Relaxed structures from a DFT study of these cases:
- MoO2Cl2 adsorbed on a full inhibitor layer of benzoic acid (bound by PhCOOH + NH2* → C7H5O2* + NH3; 4.3 per nm²) on amorphous Si3N4 with 4.3 NH2 and 4.3 NH per nm²
- the reaction N-H* + MoO2Cl2 → N-MoO2Cl* + HCl at a full inhibitor layer of benzoic acid (bound by PhCOOH + NH2* → C7H5O2* + NH3; 4.3 per nm²) on amorphous Si3N4 with 4.3 NH2 and 4.3 NH per nm²
- the reaction [C7H5O2]* + MoO2Cl2 → Cl* + [C7H5O2]MoO2Cl at a full inhibitor layer of benzoic acid (bound by PhCOOH + NH2* → C7H5O2* + NH3; 4.3 per nm²) on amorphous Si3N4 with 4.3 NH2 and 4.3 NH per nm²
- MoO2Cl2 adsorbed on a full inhibitor layer of benzoic acid (bound by PhCOOH + NH2* → C7H5O2* + NH3; 4.3 per nm²), less one molecule per cell, on amorphous Si3N4 with 4.3 NH2 and 4.3 NH per nm²
- the reaction N-H* + MoO2Cl2 → N-MoO2Cl* + HCl at a full inhibitor layer of benzoic acid (bound by PhCOOH + NH2* → C7H5O2* + NH3; 4.3 per nm²), less one molecule per cell, on amorphous Si3N4 with 4.3 NH2 and 4.3 NH per nm²
- the reaction [C7H5O2]* + MoO2Cl2 → Cl* + [C7H5O2]MoO2Cl at a full inhibitor layer of benzoic acid (bound by PhCOOH + NH2* → C7H5O2* + NH3; 4.3 per nm²), less one molecule per cell, on amorphous Si3N4 with 4.3 NH2 and 4.3 NH per nm²

They can include metastable forms and reference structures, such as a clean host or a free molecule. Learned potentials proposed many of the starting structures, and made any amorphous part.

A slab (C35Cl2H43MoN41O12Si31), relaxed in r2SCAN+rVV10 with the first 39 atoms held:
165
Lattice="10.7284 0 0 0.5929 10.8538 0 0 0 30" pbc="T T F"
H 2.188 4.547 6
H 5.754 2.33 6.18
H 10.494 4.261 6.169
H 3.997 7.335 6.398
H 6.981 8.052 6.418
H 3.483 2.948 6.589
H 6.258 10.457 6.727
H 5.228 4.859 6.786
Si 1.007 4.577 6.898
H 1.956 8.568 7.009
H 10.335 1.802 7.178
N 3.734 6.919 7.282
Si 5.192 1.868 7.478
N 3.711 2.662 7.536
N 8.811 6.255 7.483
H 2.967 10.382 7.474
N 5.474 0.144 7.553
H 8.732 0.884 7.606
H 11.187 8.916 7.608
N 0.959 6.191 7.706
Si 7.428 7.49 7.714
N 8.138 0.096 7.828
Si 4.791 5.75 7.882
Si 2.231 7.385 7.867
N 10.335 8.554 8.019
N 1.193 3.546 8.275
Si 10.277 6.88 8.401
N 3.258 10.443 8.433
Si 10.619 2.415 8.501
N 6.178 6.616 8.522
Si 6.697 0.455 8.707
N 6.376 2.136 8.839
Si 2.889 3.427 8.774
Si 9.291 9.658 8.783
Si 8.696 4.95 8.914
N 7.897 8.588 8.904
N 9.094 3.269 8.985
N 3.942 4.813 9.137
N 2.371 7.853 9.543
Si 2.272 0.799 9.613
N 0.553 1.152 9.566
Si 3.477 9.262 9.637
Si 7.491 3.036 9.836
N 9.806 5.95 9.79
N 7.267 4.741 9.879
N 3.087 2.269 9.993
N 4.976 8.645 10.022
Si 6.632 8.922 10.032
Si 6.413 6.197 10.218
N 7.108 10.532 10.328
N 9.652 10.566 10.294
Si 3.916 5.093 10.828
N 3.424 10.566 10.806
Si 10.54 0.267 10.893
Si 1.952 7.072 11.107
N 7.015 7.597 11.098
N 4.996 6.291 11.225
N 2.276 5.333 11.259
N 7.768 2.486 11.479
Si 10.003 5.762 11.463
Si 8.437 10.344 11.481
Si 3.669 2.459 11.607
N 4.65 3.808 11.649
Si 4.698 7.938 11.631
N 0.97 9.68 11.594
N 11.098 7.053 11.763
N 10.482 4.121 11.903
N 3.031 7.999 12.134
N 4.754 1.262 12.15
N 10.501 1.364 12.276
Si 9.419 2.747 12.289
Si 1.438 4.246 12.345
N 8.972 8.874 12.289
Si 4.388 10.708 12.253
Si 10.642 8.581 12.436
Si 6.444 1.728 12.513
N 8.646 5.999 12.471
Si 7.953 7.528 12.489
N 2.221 2.71 12.56
H 4.868 4.132 12.589
N 5.275 9.274 12.609
Si 2.142 9.368 12.836
N 7.387 0.369 12.872
Si 1.304 1.39 13.21
N 2.949 10.84 13.303
H 8.808 5.564 13.389
H 5.554 9.143 13.572
H 7.777 10.648 13.677
O 6.192 2.701 13.878
O 8.947 2.776 13.884
O 1.365 4.947 13.876
N 0.87 8.832 13.861
O 3.553 5.448 14.04
O 7.164 7.699 14.002
C 2.434 5.44 14.514
H 0.912 8.18 14.631
O 5.386 0.892 14.942
C 5.579 2.094 14.924
O 9.005 4.753 14.943
O 9.214 7.574 14.903
C 8.873 3.543 14.962
C 8.02 7.733 15.044
Cl 0.854 1.859 15.178
H 8.481 0.868 15.3
H 6.174 4.761 15.286
H 5.736 9.181 15.712
C 2.122 5.956 15.866
H 3.822 7.256 15.866
C 5.196 2.991 16.028
C 5.607 4.323 16.099
H 0.372 4.746 16.131
C 8.302 1.438 16.204
C 8.547 2.81 16.204
C 2.988 6.881 16.447
C 7.426 8.003 16.372
C 1.046 5.45 16.598
C 6.278 8.771 16.556
H 4.126 1.404 16.971
Cl 10.844 9.409 17.009
O 3.12 10.646 17.045
C 4.444 2.434 17.064
C 5.308 5.067 17.229
C 7.791 0.833 17.343
H 8.557 4.617 17.347
H 5.647 6.092 17.303
H 9.042 6.96 17.304
H 8.145 10.631 17.332
C 8.365 3.552 17.373
C 8.138 7.532 17.479
C 2.791 7.278 17.76
C 5.862 9.084 17.845
C 0.872 5.831 17.921
H 4.998 9.722 17.979
Mo 1.74 10.587 18.006
C 4.111 3.197 18.171
H 3.48 7.974 18.22
C 4.564 4.508 18.262
O 0.555 1.456 18.506
C 7.55 1.587 18.484
C 7.874 2.941 18.514
H 10.8 5.393 18.505
C 1.745 6.741 18.504
C 7.693 7.808 18.761
C 6.557 8.593 18.945
H 3.496 2.78 18.96
H 4.314 5.106 19.131
H 7.11 1.119 19.357
H 7.697 3.524 19.41
H 1.613 7.039 19.538
O 2.195 9.846 19.45
H 10.161 10.679 19.517
H 8.237 7.418 19.614
C 0.397 2.132 19.689
O 0.906 3.21 19.83
H 6.212 8.828 19.946
C 9.598 0.278 20.5
C 10.312 1.454 20.727
H 8.89 9.65 21.33
C 9.449 10.557 21.522
C 10.265 2.054 21.988
H 10.819 2.971 22.143
C 8.82 0.301 22.775
C 9.523 1.479 23.006
H 8.83 10.707 23.57
H 9.49 1.948 23.981

A slab (C28ClH38N41O8Si31), relaxed in r2SCAN+rVV10 with the first 39 atoms held:
147
Lattice="10.7284 0 0 0.5929 10.8538 0 0 0 30" pbc="T T F"
H 2.188 4.547 6
H 5.754 2.33 6.18
H 10.494 4.261 6.169
H 3.997 7.335 6.398
H 6.981 8.052 6.417
H 3.483 2.948 6.589
H 6.258 10.457 6.727
H 5.228 4.859 6.786
Si 1.007 4.577 6.898
H 1.956 8.568 7.009
H 10.335 1.802 7.178
N 3.734 6.919 7.282
Si 5.192 1.868 7.478
N 3.711 2.662 7.536
N 8.811 6.255 7.483
H 2.967 10.382 7.474
N 5.474 0.144 7.553
H 8.732 0.884 7.606
H 11.187 8.916 7.608
N 0.959 6.191 7.706
Si 7.428 7.49 7.714
N 8.138 0.096 7.828
Si 4.791 5.75 7.882
Si 2.231 7.385 7.867
N 10.335 8.554 8.019
N 1.193 3.546 8.275
Si 10.277 6.88 8.401
N 3.258 10.443 8.433
Si 10.619 2.415 8.501
N 6.178 6.616 8.522
Si 6.697 0.455 8.707
N 6.376 2.136 8.839
Si 2.889 3.427 8.774
Si 9.291 9.658 8.783
Si 8.696 4.95 8.914
N 7.897 8.588 8.904
N 9.094 3.269 8.985
N 3.942 4.813 9.137
N 2.371 7.853 9.543
Si 2.272 0.8 9.612
N 0.553 1.151 9.566
Si 3.477 9.262 9.636
Si 7.492 3.036 9.834
N 9.805 5.952 9.792
N 7.268 4.741 9.88
N 3.089 2.269 9.992
N 4.976 8.642 10.017
Si 6.632 8.922 10.032
Si 6.413 6.197 10.217
N 7.108 10.532 10.329
N 9.654 10.562 10.295
Si 3.916 5.093 10.828
N 3.425 10.567 10.804
Si 10.543 0.264 10.894
Si 1.952 7.074 11.11
N 7.017 7.594 11.096
N 4.997 6.29 11.226
N 2.278 5.334 11.264
N 7.769 2.484 11.477
Si 10.006 5.76 11.466
Si 8.438 10.34 11.482
Si 3.673 2.459 11.606
N 4.652 3.81 11.649
Si 4.698 7.938 11.628
N 0.974 9.674 11.59
N 11.1 7.053 11.77
N 10.483 4.115 11.893
N 3.032 8.001 12.137
N 4.758 1.263 12.155
Si 4.39 10.708 12.249
N 10.507 1.361 12.277
Si 9.423 2.743 12.286
Si 1.438 4.239 12.34
N 8.972 8.87 12.293
Si 10.641 8.583 12.438
Si 6.449 1.727 12.512
N 8.652 5.998 12.478
Si 7.953 7.523 12.488
N 2.227 2.708 12.557
H 4.877 4.133 12.588
N 5.279 9.276 12.595
Si 2.141 9.37 12.841
N 7.391 0.369 12.872
Si 1.31 1.391 13.217
N 2.956 10.837 13.303
H 8.77 5.546 13.395
H 5.613 9.149 13.539
H 7.811 10.662 13.694
O 6.2 2.708 13.875
O 8.965 2.773 13.88
O 1.341 4.929 13.875
N 0.857 8.855 13.867
O 7.145 7.696 13.983
O 3.504 5.512 14.089
C 2.373 5.476 14.527
H 0.873 8.251 14.675
C 5.571 2.122 14.922
O 5.392 0.919 14.97
C 8.773 3.501 14.97
O 8.778 4.717 14.981
O 9.16 7.584 14.969
C 7.965 7.762 15.054
H 8.716 0.79 15.212
Cl 0.899 1.842 15.184
H 6.147 4.795 15.233
H 5.651 9.209 15.5
C 1.976 6.044 15.837
H 3.521 7.525 15.779
C 5.138 3.047 15.985
C 5.536 4.384 16.027
C 8.507 1.297 16.146
H 0.362 4.666 16.147
C 8.531 2.692 16.186
C 7.305 8.101 16.334
C 2.695 7.121 16.356
C 6.142 8.866 16.4
C 0.92 5.493 16.563
H 4.022 1.49 16.928
C 4.333 2.524 16.999
C 5.155 5.177 17.1
H 5.469 6.213 17.143
C 8.228 0.578 17.299
H 8.797 10.349 17.268
C 8.292 3.361 17.388
H 8.301 4.444 17.391
H 8.87 7.142 17.425
C 7.952 7.711 17.509
C 2.342 7.66 17.584
C 5.64 9.253 17.636
H 4.765 9.889 17.679
C 0.607 6.001 17.816
H 2.881 8.513 17.975
C 3.933 3.329 18.053
C 4.358 4.653 18.111
C 1.307 7.092 18.321
H 10.54 5.545 18.395
C 7.977 1.248 18.491
C 8.015 2.64 18.538
C 7.422 8.061 18.74
H 3.289 2.928 18.828
C 6.269 8.841 18.805
H 4.044 5.288 18.932
H 1.046 7.504 19.289
H 7.75 0.681 19.388
H 7.813 3.159 19.468
H 7.914 7.742 19.652
H 5.868 9.136 19.767

A molecule (C7ClH5MoO4), relaxed in r2SCAN+rVV10:
18
C7ClH5MoO4
O 1.447 1.474 -0.303
C 1.05 0.26 -0.244
O 1.951 -0.617 -0.487
C -0.322 -0.104 0.076
C -1.261 0.899 0.33
C -2.566 0.549 0.633
C -2.93 -0.794 0.682
C -1.994 -1.792 0.429
C -0.687 -1.452 0.125
H -0.953 1.936 0.286
H -3.301 1.318 0.831
H -3.952 -1.064 0.919
H -2.287 -2.833 0.47
H 0.058 -2.211 -0.075
Mo 3.446 0.846 -0.807
O 3.878 0.299 -2.335
O 4.526 0.212 0.312
Cl 3.896 3.074 -0.844

A slab (C28Cl2H40MoN42O10Si31), relaxed in r2SCAN+rVV10 with the first 39 atoms held:
154
Lattice="10.7284 0 0 0.5929 10.8538 0 0 0 30" pbc="T T F"
H 2.188 4.547 6
H 5.754 2.33 6.18
H 10.494 4.261 6.169
H 3.997 7.335 6.398
H 6.981 8.052 6.417
H 3.483 2.948 6.589
H 6.258 10.457 6.727
H 5.228 4.859 6.786
Si 1.007 4.577 6.898
H 1.956 8.568 7.009
H 10.335 1.802 7.178
N 3.734 6.919 7.282
Si 5.192 1.868 7.478
N 3.711 2.662 7.536
N 8.811 6.255 7.483
H 2.967 10.382 7.474
N 5.474 0.144 7.553
H 8.732 0.884 7.606
H 11.187 8.916 7.608
N 0.959 6.191 7.706
Si 7.428 7.49 7.714
N 8.138 0.096 7.828
Si 4.791 5.75 7.882
Si 2.231 7.385 7.867
N 10.335 8.554 8.019
N 1.193 3.546 8.275
Si 10.277 6.88 8.401
N 3.258 10.443 8.433
Si 10.619 2.415 8.501
N 6.178 6.616 8.522
Si 6.697 0.455 8.707
N 6.376 2.136 8.839
Si 2.889 3.427 8.774
Si 9.291 9.658 8.783
Si 8.696 4.95 8.914
N 7.897 8.588 8.904
N 9.094 3.269 8.985
N 3.942 4.813 9.137
N 2.371 7.853 9.543
Si 2.257 0.797 9.613
N 0.536 1.142 9.57
Si 3.479 9.263 9.635
Si 7.49 3.033 9.836
N 9.799 5.962 9.786
N 7.272 4.741 9.888
N 3.088 2.262 9.987
N 4.977 8.643 10.018
Si 6.637 8.919 10.036
Si 6.42 6.199 10.212
N 7.109 10.529 10.342
N 9.648 10.507 10.32
Si 3.934 5.092 10.829
N 3.401 10.563 10.809
Si 10.521 0.264 10.91
Si 1.963 7.073 11.108
N 7.043 7.585 11.081
N 5.007 6.296 11.232
N 2.303 5.343 11.268
Si 10.031 5.752 11.45
N 7.755 2.463 11.464
Si 8.429 10.31 11.513
Si 3.667 2.455 11.605
N 4.657 3.801 11.649
Si 4.702 7.948 11.63
N 0.947 9.681 11.641
N 11.106 7.056 11.749
N 10.522 4.108 11.795
N 4.74 1.259 12.173
N 3.034 7.997 12.151
N 10.473 1.365 12.281
Si 9.414 2.78 12.291
Si 1.443 4.223 12.293
Si 4.36 10.713 12.257
N 8.945 8.838 12.393
Si 6.436 1.708 12.489
N 2.211 2.69 12.53
N 8.723 6.009 12.519
Si 7.921 7.477 12.513
Si 10.631 8.559 12.455
H 4.848 4.114 12.601
N 5.278 9.3 12.58
N 7.397 0.37 12.886
Si 2.129 9.357 12.861
Si 1.281 1.393 13.197
H 8.573 5.279 13.215
N 2.924 10.835 13.318
H 5.568 9.199 13.542
H 7.827 10.68 13.722
O 1.338 4.879 13.85
O 6.895 7.511 13.848
O 6.262 2.673 13.874
N 8.995 3.346 13.857
N 0.865 8.776 13.895
O 3.556 5.109 14.185
H 8.323 2.845 14.415
H 9.793 3.612 14.419
C 2.415 5.194 14.592
H 0.95 8.08 14.624
O 0.751 1.797 14.735
H 4.535 7.728 14.678
C 5.89 2.068 15.027
O 5.612 0.89 15.091
C 7.252 7.594 15.146
H 6.958 4.589 15.244
H 10.685 5.954 15.503
O 8.354 7.282 15.542
O 2.788 2.172 15.622
C 4.844 8.222 15.592
C 1.587 2.135 15.743
C 2.049 5.663 15.945
C 6.178 8.154 16.004
H 2.874 8.94 16.049
H 9.625 2.327 16.173
C 5.944 2.958 16.211
C 6.556 4.213 16.176
C 0.735 6.024 16.254
C 3.907 8.88 16.375
Cl 9.865 10.208 16.437
H 4.055 5.449 16.658
C 3.046 5.747 16.916
C 0.871 2.488 16.993
C 10.207 2.575 17.049
C 6.54 8.684 17.246
C 6.667 4.959 17.344
H 7.18 5.912 17.324
H 4.954 1.491 17.404
C 5.422 2.468 17.41
C 0.43 6.493 17.523
H 7.569 8.581 17.568
C 4.284 9.452 17.583
H 10.141 6.78 17.753
C 5.598 9.332 18.029
H 2.707 2.74 18.052
C 1.628 2.793 18.122
C 9.581 2.981 18.218
H 8.503 3.075 18.247
C 2.733 6.205 18.186
H 3.549 9.974 18.186
C 6.132 4.475 18.533
C 1.429 6.588 18.488
C 5.501 3.234 18.563
Mo 9.937 10.255 18.677
H 3.511 6.272 18.939
H 5.89 9.755 18.983
O 9.723 8.682 19.226
O 0.731 10.729 19.2
C 0.999 3.178 19.296
C 10.342 3.279 19.345
H 6.216 5.065 19.439
H 5.084 2.859 19.491
H 1.184 6.956 19.477
Cl 7.712 0.6 19.681
H 1.591 3.417 20.172
H 9.852 3.595 20.258

A slab (C28Cl2H40MoN42O10Si31), relaxed in r2SCAN+rVV10 with the first 39 atoms held:
154
Lattice="10.7284 0 0 0.5929 10.8538 0 0 0 30" pbc="T T F"
H 2.188 4.547 6
H 5.754 2.33 6.18
H 10.494 4.261 6.169
H 3.997 7.335 6.398
H 6.981 8.052 6.417
H 3.483 2.948 6.589
H 6.258 10.457 6.727
H 5.228 4.859 6.786
Si 1.007 4.577 6.898
H 1.956 8.568 7.009
H 10.335 1.802 7.178
N 3.734 6.919 7.282
Si 5.192 1.868 7.478
N 3.711 2.662 7.536
N 8.811 6.255 7.483
H 2.967 10.382 7.474
N 5.474 0.144 7.553
H 8.732 0.884 7.606
H 11.187 8.916 7.608
N 0.959 6.191 7.706
Si 7.428 7.49 7.714
N 8.138 0.096 7.828
Si 4.791 5.75 7.882
Si 2.231 7.385 7.867
N 10.335 8.554 8.019
N 1.193 3.546 8.275
Si 10.277 6.88 8.401
N 3.258 10.443 8.433
Si 10.619 2.415 8.501
N 6.178 6.616 8.522
Si 6.697 0.455 8.707
N 6.376 2.136 8.839
Si 2.889 3.427 8.774
Si 9.291 9.658 8.783
Si 8.696 4.95 8.914
N 7.897 8.588 8.904
N 9.094 3.269 8.985
N 3.942 4.813 9.137
N 2.371 7.853 9.543
Si 2.258 0.797 9.614
N 0.536 1.142 9.57
Si 3.479 9.263 9.635
Si 7.49 3.033 9.838
N 9.8 5.961 9.786
N 7.272 4.741 9.888
N 3.087 2.263 9.989
N 4.977 8.642 10.014
Si 6.636 8.92 10.034
Si 6.419 6.199 10.211
N 7.109 10.529 10.342
N 9.647 10.509 10.319
Si 3.934 5.091 10.829
N 3.402 10.562 10.809
Si 10.52 0.266 10.91
Si 1.965 7.073 11.107
N 7.039 7.586 11.081
N 5.007 6.295 11.23
N 2.303 5.343 11.271
Si 10.033 5.75 11.449
N 7.754 2.464 11.467
Si 8.429 10.31 11.512
Si 3.666 2.456 11.607
Si 4.705 7.948 11.628
N 0.947 9.683 11.637
N 4.656 3.802 11.652
N 11.107 7.056 11.747
N 10.523 4.107 11.796
N 3.037 7.998 12.148
N 4.741 1.26 12.171
N 10.473 1.366 12.281
Si 9.413 2.781 12.297
Si 1.444 4.223 12.298
Si 4.362 10.714 12.256
N 8.947 8.836 12.387
Si 6.436 1.707 12.491
N 2.212 2.691 12.534
N 8.723 6.007 12.515
Si 7.923 7.475 12.509
Si 10.633 8.559 12.45
H 4.847 4.116 12.603
N 5.279 9.301 12.574
N 7.397 0.367 12.886
Si 2.131 9.359 12.856
Si 1.281 1.392 13.198
H 8.575 5.278 13.213
N 2.925 10.835 13.318
H 5.596 9.208 13.528
H 7.841 10.684 13.729
O 6.896 7.512 13.844
O 6.258 2.669 13.877
N 8.991 3.348 13.86
O 1.333 4.883 13.853
N 0.868 8.775 13.89
O 3.545 5.146 14.199
H 8.295 2.872 14.409
H 9.782 3.604 14.437
C 2.4 5.229 14.594
H 0.958 8.076 14.616
O 0.744 1.79 14.734
H 4.54 7.82 14.704
C 5.88 2.061 15.028
O 5.599 0.883 15.084
C 7.268 7.602 15.137
H 6.878 4.611 15.234
H 10.645 5.942 15.484
O 8.371 7.281 15.524
O 2.763 2.225 15.636
C 4.882 8.307 15.609
C 1.561 2.169 15.743
C 2.017 5.733 15.932
C 6.218 8.192 16.003
H 2.951 9.11 16.089
H 9.595 2.137 16.188
C 5.931 2.947 16.214
C 6.504 4.22 16.173
C 0.692 6.062 16.231
C 3.985 9.008 16.402
Cl 10.043 10.033 16.44
H 4.029 5.613 16.65
C 3.011 5.887 16.899
C 0.82 2.546 16.971
C 10.154 2.502 17.039
C 6.619 8.715 17.234
C 6.611 4.967 17.341
H 7.091 5.936 17.317
H 5.011 1.447 17.421
C 5.447 2.438 17.421
C 0.371 6.562 17.484
H 7.646 8.569 17.54
C 4.406 9.575 17.599
H 10.072 6.819 17.706
H 2.632 3.043 17.99
C 5.72 9.406 18.028
C 1.552 3.003 18.067
H 8.415 2.899 18.23
C 9.496 2.927 18.186
C 2.684 6.381 18.152
H 3.703 10.135 18.205
C 1.367 6.726 18.443
C 6.113 4.462 18.537
C 5.525 3.2 18.575
Mo 9.88 10.183 18.669
H 3.46 6.505 18.898
H 6.049 9.83 18.97
O 8.037 0.356 19.12
C 0.893 3.423 19.212
C 10.232 3.39 19.272
O 9.463 8.667 19.266
H 6.196 5.051 19.444
H 1.11 7.114 19.422
H 5.143 2.806 19.51
Cl 1.088 10.775 19.657
H 1.463 3.79 20.057
H 9.719 3.728 20.165

A slab (C28Cl2H40MoN42O10Si31), relaxed in r2SCAN+rVV10 with the first 39 atoms held:
154
Lattice="10.7284 0 0 0.5929 10.8538 0 0 0 30" pbc="T T F"
H 2.188 4.547 6
H 5.754 2.33 6.18
H 10.494 4.261 6.169
H 3.997 7.335 6.398
H 6.981 8.052 6.417
H 3.483 2.948 6.589
H 6.258 10.457 6.727
H 5.228 4.859 6.786
Si 1.007 4.577 6.898
H 1.956 8.568 7.009
H 10.335 1.802 7.178
N 3.734 6.919 7.282
Si 5.192 1.868 7.478
N 3.711 2.662 7.536
N 8.811 6.255 7.483
H 2.967 10.382 7.474
N 5.474 0.144 7.553
H 8.732 0.884 7.606
H 11.187 8.916 7.608
N 0.959 6.191 7.706
Si 7.428 7.49 7.714
N 8.138 0.096 7.828
Si 4.791 5.75 7.882
Si 2.231 7.385 7.867
N 10.335 8.554 8.019
N 1.193 3.546 8.275
Si 10.277 6.88 8.401
N 3.258 10.443 8.433
Si 10.619 2.415 8.501
N 6.178 6.616 8.522
Si 6.697 0.455 8.707
N 6.376 2.136 8.839
Si 2.889 3.427 8.774
Si 9.291 9.658 8.783
Si 8.696 4.95 8.914
N 7.897 8.588 8.904
N 9.094 3.269 8.985
N 3.942 4.813 9.137
N 2.371 7.853 9.543
Si 2.257 0.797 9.614
N 0.536 1.141 9.569
Si 3.479 9.263 9.635
Si 7.491 3.033 9.837
N 9.8 5.961 9.786
N 7.272 4.741 9.888
N 3.087 2.263 9.989
N 4.977 8.642 10.018
Si 6.636 8.919 10.035
Si 6.42 6.198 10.211
N 7.109 10.529 10.343
N 9.647 10.507 10.32
Si 3.934 5.091 10.829
N 3.401 10.562 10.81
Si 10.521 0.264 10.909
Si 1.964 7.073 11.107
N 7.044 7.584 11.08
N 5.008 6.295 11.231
N 2.303 5.343 11.27
Si 10.033 5.749 11.449
N 7.755 2.464 11.466
Si 8.429 10.31 11.514
Si 3.666 2.456 11.607
Si 4.703 7.947 11.631
N 0.946 9.682 11.641
N 4.656 3.801 11.651
N 11.106 7.055 11.749
N 10.524 4.106 11.797
N 3.035 7.996 12.15
N 4.741 1.259 12.172
N 10.475 1.365 12.28
Si 9.413 2.78 12.295
Si 1.444 4.223 12.297
Si 4.362 10.713 12.256
N 8.946 8.837 12.392
Si 6.436 1.71 12.49
N 2.212 2.691 12.536
N 8.722 6.004 12.515
Si 7.923 7.474 12.508
Si 10.632 8.558 12.453
H 4.849 4.116 12.602
N 5.278 9.299 12.579
N 7.395 0.37 12.887
Si 2.131 9.357 12.858
Si 1.281 1.391 13.198
H 8.584 5.281 13.221
N 2.926 10.834 13.319
H 5.574 9.2 13.54
H 7.832 10.684 13.727
O 6.895 7.508 13.844
O 6.261 2.683 13.869
N 8.996 3.339 13.863
O 1.335 4.883 13.855
N 0.869 8.77 13.893
O 3.549 5.138 14.192
H 8.3 2.855 14.407
H 9.795 3.567 14.442
C 2.406 5.22 14.594
H 0.963 8.061 14.609
O 0.744 1.785 14.736
H 4.544 7.764 14.732
C 5.88 2.086 15.024
O 5.591 0.911 15.089
C 7.28 7.63 15.13
H 6.933 4.616 15.224
H 10.66 5.937 15.506
O 8.393 7.335 15.51
O 2.762 2.224 15.639
C 4.885 8.284 15.62
C 1.56 2.158 15.746
C 2.034 5.711 15.939
C 6.23 8.221 15.995
H 2.937 9.038 16.114
H 9.594 2.093 16.203
C 5.939 2.98 16.204
C 6.543 4.238 16.162
C 0.712 6.043 16.25
C 3.98 8.98 16.409
Cl 10.203 9.962 16.542
H 4.05 5.571 16.642
C 3.035 5.846 16.901
C 0.819 2.52 16.98
C 10.154 2.463 17.052
C 6.636 8.797 17.2
C 6.663 4.985 17.328
H 7.169 5.942 17.304
H 4.97 1.509 17.409
C 5.433 2.488 17.41
C 0.403 6.528 17.512
H 7.675 8.699 17.487
C 4.403 9.596 17.58
H 10.106 6.788 17.745
H 2.63 3.031 17.993
C 5.73 9.486 17.988
C 1.551 2.981 18.074
C 9.498 2.881 18.202
C 2.719 6.325 18.162
H 3.693 10.152 18.183
H 8.416 2.844 18.25
C 6.147 4.497 18.524
C 1.406 6.673 18.466
C 5.525 3.252 18.562
Mo 9.96 10.14 18.761
H 3.5 6.434 18.906
H 6.064 9.955 18.906
O 8.084 0.299 19.146
C 0.893 3.393 19.223
C 10.232 3.349 19.286
H 6.241 5.086 19.43
O 9.542 8.625 19.358
H 5.126 2.871 19.496
H 1.156 7.047 19.454
Cl 1.124 10.776 19.805
H 1.463 3.763 20.067
H 9.719 3.68 20.182

A slab (C28ClH39MoN42O10Si31), relaxed in r2SCAN+rVV10 with the first 39 atoms held:
152
Lattice="10.7284 0 0 0.5929 10.8538 0 0 0 30" pbc="T T F"
H 2.188 4.547 6
H 5.754 2.33 6.18
H 10.494 4.261 6.169
H 3.997 7.335 6.398
H 6.981 8.052 6.417
H 3.483 2.948 6.589
H 6.258 10.457 6.727
H 5.228 4.859 6.786
Si 1.007 4.577 6.898
H 1.956 8.568 7.009
H 10.335 1.802 7.178
N 3.734 6.919 7.282
Si 5.192 1.868 7.478
N 3.711 2.662 7.536
N 8.811 6.255 7.483
H 2.967 10.382 7.474
N 5.474 0.144 7.553
H 8.732 0.884 7.606
H 11.187 8.916 7.608
N 0.959 6.191 7.706
Si 7.428 7.49 7.714
N 8.138 0.096 7.828
Si 4.791 5.75 7.882
Si 2.231 7.385 7.867
N 10.335 8.554 8.019
N 1.193 3.546 8.275
Si 10.277 6.88 8.401
N 3.258 10.443 8.433
Si 10.619 2.415 8.501
N 6.178 6.616 8.522
Si 6.697 0.455 8.707
N 6.376 2.136 8.839
Si 2.889 3.427 8.774
Si 9.291 9.658 8.783
Si 8.696 4.95 8.914
N 7.897 8.588 8.904
N 9.094 3.269 8.985
N 3.942 4.813 9.137
N 2.371 7.853 9.543
Si 2.262 0.797 9.616
N 0.542 1.146 9.571
Si 3.477 9.263 9.636
Si 7.49 3.034 9.84
N 9.804 5.962 9.788
N 7.269 4.741 9.881
N 3.096 2.259 9.983
N 4.971 8.645 10.034
Si 6.631 8.916 10.031
Si 6.414 6.197 10.213
N 7.107 10.526 10.333
N 9.651 10.527 10.307
Si 3.933 5.087 10.832
N 3.4 10.559 10.815
Si 10.524 0.272 10.906
Si 1.964 7.064 11.106
N 7.033 7.586 11.079
N 5 6.295 11.233
N 2.299 5.339 11.266
N 7.756 2.472 11.471
Si 10.031 5.738 11.452
Si 8.43 10.315 11.491
Si 3.672 2.453 11.601
N 4.664 3.798 11.649
Si 4.693 7.943 11.646
N 0.943 9.665 11.612
N 10.526 4.105 11.814
N 11.111 7.045 11.767
N 4.744 1.252 12.16
N 3.017 7.996 12.155
N 10.482 1.357 12.288
Si 9.415 2.775 12.308
Si 1.45 4.231 12.318
N 8.954 8.838 12.339
Si 4.367 10.709 12.266
Si 10.621 8.55 12.421
Si 6.439 1.702 12.492
N 2.219 2.695 12.521
N 8.693 5.985 12.48
Si 7.934 7.477 12.489
H 4.847 4.114 12.602
N 5.26 9.282 12.616
Si 2.133 9.373 12.83
N 7.396 0.357 12.862
Si 1.291 1.411 13.207
H 8.601 5.304 13.234
N 2.915 10.836 13.311
H 5.541 9.179 13.583
H 7.882 10.687 13.719
O 6.272 2.625 13.898
N 9.018 3.306 13.892
O 1.358 4.857 13.883
O 6.983 7.543 13.885
N 0.846 8.788 13.912
O 3.575 5.149 14.137
H 8.385 2.753 14.45
H 9.847 3.514 14.439
C 2.463 5.094 14.625
O 0.791 1.81 14.751
O 5.578 0.793 15.016
C 5.918 1.956 15.027
C 7.632 7.721 15.051
O 8.847 7.65 15.106
H 4.895 7.775 15.144
H 6.954 4.474 15.327
O 2.881 2.099 15.54
Mo 11.159 9.283 15.725
C 1.698 2.002 15.753
H 10.771 5.244 15.885
Cl 9.351 10.679 15.881
C 2.183 5.25 16.065
C 5.367 8.08 16.071
C 6.759 8.049 16.191
O 1.795 10.128 16.24
C 6.082 2.749 16.263
C 6.664 4.017 16.266
H 9.787 2.288 16.411
H 4.272 5.299 16.534
C 0.884 5.275 16.567
O 10.997 8.006 16.821
C 3.269 5.333 16.94
C 1.081 2.087 17.094
H 3.512 8.507 17.059
C 4.589 8.47 17.151
C 10.434 2.226 17.274
H 5.251 1.165 17.428
C 7.367 8.372 17.408
C 5.694 2.153 17.465
C 6.875 4.676 17.471
H 7.338 5.655 17.479
H 8.446 8.321 17.485
C 0.671 5.381 17.933
H 2.988 1.934 18.041
C 1.922 2.023 18.205
C 3.052 5.442 18.302
H 10.387 5.413 18.316
C 5.198 8.815 18.352
C 6.584 8.755 18.484
C 9.899 2.279 18.551
H 8.827 2.384 18.68
C 5.881 2.826 18.661
C 6.478 4.085 18.665
C 1.75 5.464 18.799
H 3.897 5.507 18.977
H 4.585 9.126 19.19
H 7.053 9.017 19.425
C 1.386 2.073 19.481
H 5.568 2.37 19.593
H 6.639 4.606 19.602
C 10.738 2.197 19.656
H 1.58 5.545 19.867
H 2.039 2.022 20.344
H 10.322 2.235 20.657
